Relaxed structures from a DFT study of these cases:
- a Si dangling bond (backed by two O and one Si) with added Cl near the interface of SiO2 on Si(110)
- a Si dangling bond (backed by two O and one Si) near the interface of SiO2 on Si(110)

They can include metastable forms and reference structures, such as a clean host or a free molecule. Learned potentials proposed many of the starting structures, and made any amorphous part.

A periodic cell (ClH5O73Si152), relaxed in r2SCAN:
231
Lattice="10.8886 0 0 0 11.5491 0 -0.1241 0.8352 31.0585" pbc="T T T"
Si 1.509 4.079 0.538
Si 1.501 0.3 0.61
Si 7.925 2.142 0.632
Si 7.953 6.069 0.649
Si 2.854 6.023 0.691
Si 1.429 7.882 0.657
Si 2.722 9.852 0.695
Si 6.621 0.197 0.842
Si 2.901 2.188 0.768
Si 6.678 8.024 0.846
Si 8.064 9.917 0.81
Si 6.672 4.117 0.853
Si 9.504 2.186 2.433
Si 0.024 4.104 2.436
Si 0.015 0.285 2.49
Si 9.52 6.032 2.451
Si -0.001 7.948 2.546
Si 9.542 9.896 2.619
Si 4.067 6.034 2.703
Si 3.991 9.874 2.686
Si 5.342 0.24 2.769
Si 4.051 2.199 2.788
Si 5.397 4.111 2.782
Si 5.382 7.987 2.77
Si 8.188 2.189 4.448
Si 1.299 0.275 4.501
Si 1.292 4.121 4.47
Si 8.192 6.037 4.456
Si 1.304 7.959 4.526
Si 6.822 0.264 4.575
Si 2.639 2.2 4.617
Si 6.84 4.115 4.593
Si 2.658 6.038 4.562
Si 6.832 7.965 4.592
Si 2.641 9.891 4.576
Si 8.186 9.893 4.554
Si -0.024 0.273 6.45
Si 9.509 2.194 6.412
Si 10.857 4.125 6.421
Si 9.506 6.049 6.424
Si 5.434 0.275 6.478
Si 4.067 2.202 6.487
Si 5.443 4.121 6.486
Si 4.068 6.041 6.458
Si -0.024 7.967 6.467
Si 5.434 7.968 6.487
Si 4.065 9.896 6.465
Si 9.517 9.896 6.483
Si 8.151 2.201 8.348
Si 1.35 4.127 8.346
Si 1.359 0.276 8.37
Si 6.789 0.277 8.398
Si 2.715 2.205 8.401
Si 6.794 4.126 8.404
Si 2.719 6.048 8.384
Si 8.147 6.055 8.356
Si 1.361 7.973 8.381
Si 6.786 7.976 8.414
Si 2.721 9.9 8.4
Si 8.147 9.9 8.391
Si -0.003 0.278 10.296
Si 5.435 0.281 10.321
Si 4.076 2.207 10.319
Si 9.523 2.203 10.268
Si -0.01 4.135 10.27
Si 5.439 4.131 10.324
Si 4.082 6.057 10.307
Si 9.521 6.062 10.274
Si 0.004 7.98 10.31
Si 5.439 7.983 10.345
Si 4.078 9.904 10.335
Si 9.529 9.901 10.295
Si 2.707 2.21 12.227
Si 8.164 2.206 12.196
Si 1.36 4.147 12.191
Si 6.81 4.138 12.236
Si 2.729 6.064 12.225
Si 8.167 6.068 12.204
Si 1.368 7.987 12.246
Si 8.178 9.907 12.216
Si 1.359 11.826 12.228
Si 6.809 11.823 12.23
Si 6.804 7.995 12.273
Si 2.729 9.911 12.27
Si 4.098 2.198 14.12
Si 9.564 2.214 14.083
Si 0.004 4.148 14.107
Si 4.106 6.083 14.139
Si 9.528 6.08 14.119
Si 9.534 9.902 14.134
Si 5.441 4.129 14.154
Si 0.014 7.991 14.178
Si 5.444 8.007 14.216
Si 4.067 9.919 14.229
Si 0.008 11.829 14.157
Si 5.453 11.839 14.156
Si 1.476 4.127 15.941
Si 8.276 2.228 16.021
Si 2.733 6.087 16.035
Si 8.115 6.074 15.997
Si 8.121 9.912 16.006
Si 6.87 11.888 16.036
Si 2.786 2.188 16.05
Si 6.832 4.112 16.051
Si 1.349 11.863 16.105
Si 1.318 7.993 16.157
Si 6.736 8.004 16.2
Si 2.702 9.92 16.187
Si 0.2 4.188 17.847
Si 9.532 5.941 17.833
Si 9.671 2.327 17.949
Si 9.412 9.991 17.929
Si 4.151 2.218 17.973
Si 5.492 4.138 17.993
Si 4.061 6.009 17.965
Si 10.683 7.984 18.005
Si 5.542 11.879 17.957
Si 4.103 10.067 18.12
Si -0.009 11.808 18.052
Si 5.309 7.97 18.179
O 8.617 5.516 19.145
H 3.274 2.198 19.182
O 8.623 2.766 19.151
O 8.394 10.174 19.207
O 1.054 4.296 19.269
O 3.143 5.918 19.331
O 6.392 4.136 19.384
O 0.905 11.511 19.393
O 6.37 11.814 19.383
O 3.392 10.643 19.515
O 6.077 7.655 19.623
Si 7.973 4.142 19.724
Si 1.939 5.288 20.195
Si 0.577 7.977 20.19
Si 7.383 10.885 20.236
Si 1.974 10.698 20.303
O 1.666 9.12 20.495
O 1.046 6.528 20.74
Si 6.085 8.199 21.143
O 6.642 9.717 21.081
O 8.275 4.133 21.285
Cl 9.867 8.589 21.298
O 8.097 11.861 21.309
O 2.491 4.475 21.459
O 1.947 11.406 21.746
O 4.596 8.256 21.799
O 6.925 7.22 22.146
O 3.08 2.058 22.373
O 4.936 3.944 22.362
Si 3.343 3.647 22.526
Si 7.689 0.801 22.798
O 6.591 1.978 22.77
Si 8.706 4.574 22.76
Si 2.066 0.938 22.949
O 9.128 6.136 22.878
O 9.955 3.691 23.252
Si 8.032 7.244 23.348
O 0.687 1.651 23.411
Si 6.064 3.368 23.387
Si 4.379 8.339 23.404
O 9.01 1.252 23.584
O 7.349 4.32 23.625
O 8.323 8.831 23.595
O 6.988 11.15 23.585
O 3.096 9.232 23.767
Si 10.199 2.26 23.973
O 4.088 6.85 23.998
O 2.913 4.018 24.053
O 5.713 8.965 24.09
Si 7.137 9.718 24.273
O 2.654 11.741 24.266
H 0.285 9.223 24.59
O 0.716 10.077 24.663
O 5.314 3.221 24.827
Si 2.321 10.235 24.776
O 7.739 6.777 24.895
Si 3.875 3.768 25.343
Si 3.583 6.675 25.534
O 10.13 2.501 25.583
O 1.978 6.929 25.636
O 7.49 9.96 25.829
O 10.252 7.117 25.892
O 9.059 4.84 26.142
O 3.986 5.207 26.087
Si 8.778 6.431 26.092
O 3.239 2.657 26.31
O 2.82 9.984 26.303
H 6.541 0.732 26.363
O 4.339 7.822 26.375
Si 0.767 7.002 26.704
Si 9.457 3.397 26.753
Si 6.677 10.914 26.866
Si 4.014 9.235 27.099
O 5.235 10.262 27.087
O 8.118 2.757 27.415
O 8.143 7.011 27.456
O 1.36 1.277 27.577
Si 2.632 2.253 27.738
O 0.846 5.722 27.662
O 0.956 8.272 27.672
O 10.463 3.542 28.018
O 7.439 10.908 28.293
O 9.848 12.016 28.351
O 2.162 3.603 28.508
O 9.643 9.416 28.509
O 3.722 1.457 28.636
Si 0.778 4.434 28.612
O 3.782 8.811 28.65
O 7.366 4.921 28.715
Si 0.526 12.096 28.749
Si 7.44 3.322 28.775
Si 7.403 6.52 28.796
Si 0.319 9.154 28.848
O 5.916 2.809 28.855
O 5.892 7.109 28.865
O 1.086 10.582 28.913
Si 8.909 10.807 28.901
Si 4.736 7.946 29.64
Si 4.79 2.034 29.702
O 8.291 2.883 30.097
O 8.282 6.956 30.099
O 0.667 1.307 30.176
O 0.546 4.852 30.159
O 0.454 8.481 30.311
O 3.771 6.934 30.459
O 8.865 10.885 30.512
O 5.51 0.872 30.564
O 5.494 8.967 30.638
H 3.537 10.691 30.61
O 3.999 3.025 30.707
H 5.593 5.011 30.777

A periodic cell (ClH5O73Si152), relaxed in r2SCAN:
231
Lattice="10.8886 0 0 0 11.5491 0 -0.1241 0.8352 31.0585" pbc="T T T"
Si 1.505 4.083 0.531
Si 1.501 0.304 0.606
Si 7.922 2.143 0.632
Si 7.95 6.072 0.643
Si 1.428 7.886 0.646
Si 2.85 6.026 0.692
Si 2.721 9.855 0.691
Si 6.617 0.2 0.84
Si 2.898 2.194 0.765
Si 6.671 4.119 0.85
Si 6.676 8.027 0.839
Si 8.062 9.92 0.805
Si 9.502 2.189 2.431
Si 0.022 4.107 2.431
Si 9.518 6.036 2.445
Si 0.013 0.288 2.486
Si -0.003 7.952 2.538
Si 9.54 9.899 2.615
Si 4.066 6.038 2.701
Si 3.989 9.877 2.683
Si 5.34 0.244 2.767
Si 4.049 2.203 2.785
Si 5.396 4.115 2.779
Si 5.381 7.991 2.765
Si 8.186 2.192 4.445
Si 1.298 0.278 4.497
Si 1.29 4.125 4.465
Si 8.191 6.042 4.452
Si 1.301 7.962 4.52
Si 6.82 0.268 4.572
Si 2.637 2.204 4.613
Si 6.839 4.12 4.589
Si 2.656 6.042 4.559
Si 6.831 7.969 4.588
Si 2.64 9.894 4.573
Si 8.185 9.897 4.55
Si -0.025 0.277 6.446
Si 9.508 2.198 6.409
Si 10.857 4.129 6.416
Si 9.505 6.054 6.419
Si 5.433 0.279 6.474
Si 4.066 2.206 6.483
Si 5.442 4.126 6.482
Si 4.067 6.045 6.455
Si -0.025 7.971 6.462
Si 5.434 7.972 6.483
Si 4.064 9.9 6.461
Si 9.516 9.9 6.479
Si 8.15 2.205 8.344
Si 1.35 4.132 8.341
Si 1.358 0.281 8.366
Si 6.788 0.281 8.394
Si 2.714 2.209 8.398
Si 6.793 4.131 8.4
Si 2.719 6.053 8.381
Si 8.147 6.06 8.352
Si 1.36 7.978 8.377
Si 6.785 7.981 8.41
Si 2.72 9.905 8.397
Si 8.147 9.904 8.388
Si -0.003 0.283 10.292
Si 5.435 0.286 10.317
Si 4.076 2.212 10.316
Si 9.523 2.208 10.264
Si -0.01 4.14 10.266
Si 5.439 4.136 10.321
Si 4.083 6.062 10.304
Si 9.521 6.067 10.27
Si 0.005 7.985 10.307
Si 5.439 7.988 10.341
Si 4.078 9.909 10.331
Si 9.529 9.906 10.292
Si 2.707 2.216 12.223
Si 8.165 2.212 12.191
Si 6.81 4.145 12.232
Si 1.361 4.153 12.186
Si 2.73 6.07 12.221
Si 8.168 6.074 12.2
Si 1.368 7.993 12.244
Si 8.178 9.912 12.213
Si 1.36 11.831 12.224
Si 6.81 11.828 12.225
Si 6.805 8.001 12.268
Si 2.729 9.917 12.267
Si 4.099 2.204 14.116
Si 9.567 2.221 14.077
Si 0.006 4.155 14.102
Si 4.106 6.09 14.136
Si 9.53 6.087 14.115
Si 9.536 9.907 14.132
Si 5.442 4.135 14.151
Si 0.016 7.998 14.177
Si 5.444 8.013 14.211
Si 4.067 9.926 14.226
Si 0.01 11.835 14.152
Si 5.453 11.845 14.15
Si 1.478 4.133 15.937
Si 2.788 2.194 16.048
Si 8.279 2.235 16.014
Si 6.834 4.119 16.046
Si 2.734 6.094 16.033
Si 8.115 6.082 15.992
Si 8.122 9.918 16.005
Si 6.875 11.896 16.027
Si 1.35 11.87 16.099
Si 1.321 8 16.159
Si 6.735 8.012 16.195
Si 2.704 9.928 16.188
Si 0.2 4.194 17.841
Si 9.531 5.946 17.828
Si 9.672 2.333 17.943
Si 9.415 9.995 17.927
Si 5.553 11.889 17.949
Si 4.157 2.225 17.969
Si 5.495 4.146 17.989
Si 4.064 6.015 17.962
Si 10.681 7.989 18.005
Si -0.007 11.814 18.046
Si 4.111 10.082 18.119
Si 5.309 7.978 18.175
O 8.623 2.772 19.144
O 8.617 5.523 19.14
H 3.282 2.204 19.179
O 8.41 10.163 19.218
O 1.052 4.303 19.264
O 3.148 5.917 19.329
O 6.394 4.143 19.381
O 0.912 11.515 19.384
O 6.392 11.82 19.37
O 3.409 10.678 19.514
O 6.085 7.662 19.614
Si 7.975 4.148 19.719
Si 1.941 5.29 20.191
Si 0.595 7.986 20.185
Si 7.391 10.887 20.232
Si 1.986 10.707 20.291
O 1.704 9.119 20.457
O 1.054 6.535 20.735
Si 6.09 8.204 21.136
O 6.639 9.725 21.074
O 8.283 4.137 21.278
O 8.105 11.86 21.308
Cl 9.935 8.637 21.352
O 2.487 4.472 21.455
O 1.925 11.394 21.747
O 4.601 8.253 21.791
O 6.936 7.228 22.135
O 3.072 2.052 22.36
O 4.931 3.937 22.351
Si 3.34 3.641 22.519
Si 7.689 0.802 22.795
O 6.596 1.982 22.76
Si 8.706 4.58 22.754
Si 2.061 0.935 22.945
O 9.131 6.142 22.872
O 9.95 3.691 23.25
Si 8.035 7.249 23.346
O 0.68 1.644 23.408
Si 6.063 3.37 23.378
Si 4.383 8.337 23.395
O 9.01 1.246 23.587
O 7.343 4.328 23.612
O 8.324 8.838 23.59
O 6.983 11.151 23.58
O 3.102 9.239 23.747
Si 10.195 2.262 23.974
O 2.912 4.008 24.046
O 4.089 6.851 23.99
H 0.308 9.503 24.032
O 5.715 8.963 24.084
Si 7.136 9.721 24.272
O 2.64 11.728 24.256
O 5.316 3.22 24.817
O 0.735 9.924 24.781
Si 2.326 10.218 24.779
O 7.73 6.78 24.886
Si 3.877 3.767 25.337
Si 3.578 6.673 25.525
O 10.128 2.503 25.582
O 1.975 6.92 25.62
O 7.488 9.967 25.826
O 10.238 7.097 25.887
O 9.028 4.831 26.131
O 3.991 5.207 26.076
Si 8.766 6.427 26.087
O 3.244 2.656 26.305
O 2.836 10.006 26.303
H 6.517 0.728 26.362
O 4.33 7.824 26.367
Si 0.76 7.018 26.68
Si 9.451 3.399 26.751
Si 6.674 10.914 26.869
Si 4.011 9.232 27.103
O 5.245 10.242 27.11
O 8.12 2.748 27.419
O 8.127 7.009 27.448
O 1.358 1.286 27.572
Si 2.631 2.262 27.733
O 0.849 5.743 27.654
O 0.957 8.284 27.653
O 10.462 3.561 28.008
O 7.444 10.922 28.29
O 9.851 12.023 28.35
O 2.162 3.616 28.494
O 9.644 9.422 28.507
O 3.717 1.464 28.635
Si 0.779 4.454 28.598
O 3.769 8.8 28.65
O 7.367 4.918 28.715
Si 0.529 12.102 28.745
Si 7.441 3.319 28.776
Si 7.397 6.517 28.792
Si 0.323 9.159 28.833
O 5.916 2.809 28.854
O 5.884 7.102 28.863
O 1.089 10.588 28.906
Si 8.913 10.814 28.899
Si 4.73 7.94 29.639
Si 4.787 2.038 29.701
O 8.292 2.882 30.098
O 0.548 4.862 30.149
O 8.277 6.958 30.093
O 0.671 1.312 30.172
O 0.461 8.484 30.297
O 3.771 6.929 30.464
O 8.866 10.892 30.51
O 5.503 0.875 30.565
O 5.49 8.967 30.631
H 3.538 10.695 30.607
O 3.997 3.032 30.704
H 5.593 5.011 30.774

A periodic cell (ClH5O73Si152), relaxed in HSE06:
231
Lattice="10.8886 0 0 0 11.5491 0 -0.1241 0.8352 31.0585" pbc="T T T"
Si 1.51 4.081 0.548
Si 1.504 0.302 0.638
Si 7.923 2.153 0.656
Si 2.853 6.03 0.7
Si 7.949 6.076 0.662
Si 1.43 7.888 0.678
Si 2.723 9.855 0.727
Si 2.901 2.192 0.789
Si 8.05 9.924 0.823
Si 6.614 0.21 0.86
Si 6.671 4.125 0.875
Si 6.671 8.028 0.863
Si 0.022 4.111 2.444
Si 0.01 0.291 2.507
Si 9.503 2.193 2.451
Si 9.517 6.038 2.461
Si -0.007 7.954 2.558
Si 9.538 9.902 2.625
Si 4.066 6.038 2.713
Si 3.992 9.879 2.71
Si 5.34 0.247 2.787
Si 4.053 2.206 2.804
Si 5.397 4.119 2.801
Si 5.378 7.99 2.786
Si 1.297 0.281 4.511
Si 8.187 2.195 4.459
Si 1.289 4.128 4.475
Si 8.192 6.043 4.464
Si 1.301 7.964 4.533
Si 6.823 0.269 4.585
Si 2.635 2.207 4.624
Si 6.841 4.122 4.606
Si 2.654 6.044 4.567
Si 6.833 7.97 4.601
Si 2.637 9.896 4.591
Si 8.184 9.898 4.559
Si 9.509 2.2 6.418
Si 10.855 4.131 6.423
Si 9.506 6.055 6.426
Si -0.027 0.279 6.454
Si 5.432 0.281 6.481
Si 4.066 2.208 6.489
Si 5.44 4.127 6.491
Si 4.067 6.047 6.459
Si -0.026 7.972 6.47
Si 5.433 7.974 6.491
Si 4.066 9.902 6.471
Si 9.516 9.901 6.485
Si 8.149 2.207 8.347
Si 1.351 4.133 8.342
Si 1.359 0.282 8.368
Si 6.789 0.282 8.396
Si 2.713 2.21 8.399
Si 6.793 4.132 8.403
Si 2.718 6.054 8.381
Si 8.145 6.06 8.354
Si 1.361 7.979 8.379
Si 6.785 7.982 8.413
Si 2.72 9.905 8.401
Si 8.145 9.905 8.389
Si -0.005 0.283 10.289
Si 5.434 0.287 10.315
Si 4.076 2.212 10.312
Si 9.523 2.209 10.261
Si -0.011 4.141 10.262
Si 5.436 4.137 10.318
Si 4.082 6.063 10.3
Si 9.521 6.068 10.266
Si 0.003 7.986 10.303
Si 5.438 7.988 10.341
Si 4.079 9.91 10.329
Si 9.528 9.906 10.289
Si 2.704 2.215 12.213
Si 8.163 2.212 12.183
Si 6.811 4.145 12.222
Si 1.36 4.153 12.179
Si 2.727 6.07 12.213
Si 8.166 6.074 12.19
Si 1.368 7.993 12.234
Si 8.177 9.912 12.206
Si 1.359 11.83 12.215
Si 6.811 11.828 12.218
Si 6.806 8 12.263
Si 2.728 9.917 12.259
Si 4.1 2.203 14.098
Si 9.566 2.218 14.065
Si 5.438 4.135 14.133
Si 0.004 4.154 14.091
Si 4.107 6.09 14.122
Si 9.53 6.087 14.1
Si 9.534 9.906 14.122
Si 0.007 11.833 14.139
Si 5.452 11.843 14.137
Si 0.014 7.997 14.161
Si 5.445 8.012 14.202
Si 4.068 9.924 14.211
Si 1.483 4.132 15.917
Si 2.791 2.192 16.025
Si 8.275 2.233 15.996
Si 6.837 4.117 16.018
Si 2.733 6.094 16.015
Si 8.112 6.081 15.971
Si 8.117 9.916 15.992
Si 6.869 11.893 16.012
Si 1.317 7.997 16.137
Si 1.354 11.87 16.077
Si 6.733 8.01 16.187
Si 2.699 9.924 16.162
Si 0.205 4.196 17.82
Si 9.533 5.944 17.801
Si 4.161 2.22 17.941
Si 9.677 2.337 17.916
Si 4.067 6.004 17.941
Si 9.416 10.003 17.91
Si 5.541 11.875 17.932
Si 5.502 4.137 17.956
Si 10.677 7.991 17.977
Si -0.006 11.821 18.018
Si 4.093 10.072 18.096
Si 5.3 7.973 18.164
H 3.285 2.21 19.148
O 8.641 2.772 19.126
O 8.623 5.514 19.11
O 1.05 4.306 19.243
O 8.424 10.198 19.203
O 6.405 4.131 19.34
O 3.159 5.887 19.307
O 0.902 11.538 19.362
O 6.374 11.8 19.35
O 3.374 10.652 19.482
O 6.057 7.665 19.611
Si 7.981 4.143 19.691
Si 1.943 5.288 20.169
Si 0.574 7.982 20.16
Si 7.388 10.89 20.216
Si 1.96 10.715 20.272
O 1.643 9.141 20.455
O 1.068 6.543 20.698
Si 6.089 8.204 21.131
O 6.653 9.716 21.052
O 8.273 4.139 21.253
Cl 9.871 8.561 21.283
O 8.076 11.874 21.297
O 2.474 4.482 21.446
O 1.921 11.412 21.72
O 4.609 8.265 21.802
O 6.932 7.229 22.133
O 3.029 2.063 22.349
O 4.907 3.92 22.344
Si 3.314 3.643 22.512
Si 8.682 4.568 22.733
Si 7.668 0.793 22.79
O 6.571 1.968 22.774
Si 2.029 0.936 22.929
O 9.116 6.123 22.864
O 9.914 3.672 23.239
Si 8.034 7.239 23.339
O 0.649 1.637 23.403
Si 6.038 3.362 23.371
Si 4.39 8.343 23.404
O 8.981 1.236 23.59
O 7.315 4.326 23.583
O 8.332 8.824 23.583
O 6.97 11.13 23.558
O 3.123 9.255 23.762
Si 10.166 2.249 23.97
O 2.897 4.012 24.04
O 4.066 6.863 23.995
O 5.732 8.94 24.094
O 2.632 11.749 24.242
Si 7.147 9.71 24.26
H 0.321 9.197 24.58
O 0.735 10.055 24.665
O 5.298 3.228 24.813
Si 2.334 10.244 24.769
O 7.753 6.778 24.888
Si 3.859 3.77 25.33
Si 3.567 6.68 25.529
O 10.101 2.504 25.577
O 1.965 6.933 25.647
O 7.513 9.974 25.805
O 10.248 7.112 25.92
O 9.043 4.842 26.149
O 3.971 5.21 26.067
Si 8.772 6.432 26.1
O 3.229 2.665 26.305
O 2.848 10.003 26.292
H 6.547 0.733 26.352
O 4.326 7.819 26.376
Si 0.765 7.011 26.724
Si 9.453 3.404 26.757
Si 6.697 10.915 26.848
Si 4.03 9.24 27.091
O 5.264 10.247 27.067
O 8.127 2.768 27.446
O 8.125 7.009 27.459
O 1.374 1.28 27.607
Si 2.641 2.265 27.741
O 0.855 5.744 27.693
O 0.957 8.285 27.682
O 10.478 3.559 28.002
O 7.463 10.911 28.269
O 9.865 12.017 28.38
O 2.169 3.616 28.502
O 9.656 9.423 28.535
O 3.743 1.485 28.633
Si 0.786 4.442 28.617
O 3.805 8.828 28.645
O 7.369 4.93 28.739
Si 7.45 3.335 28.804
Si 7.398 6.526 28.809
Si 0.541 12.097 28.776
O 5.929 2.825 28.889
O 5.888 7.109 28.881
Si 0.33 9.162 28.866
O 1.099 10.585 28.933
Si 8.916 10.812 28.912
Si 4.736 7.955 29.647
Si 4.793 2.051 29.718
O 8.298 2.905 30.127
O 8.272 6.965 30.113
O 0.682 1.3 30.203
O 0.557 4.84 30.168
O 0.469 8.491 30.327
O 3.757 6.956 30.463
O 8.831 10.889 30.516
O 5.504 0.89 30.585
H 3.54 10.696 30.645
O 3.988 3.03 30.72
O 5.494 8.965 30.653
H 5.588 5.015 30.802
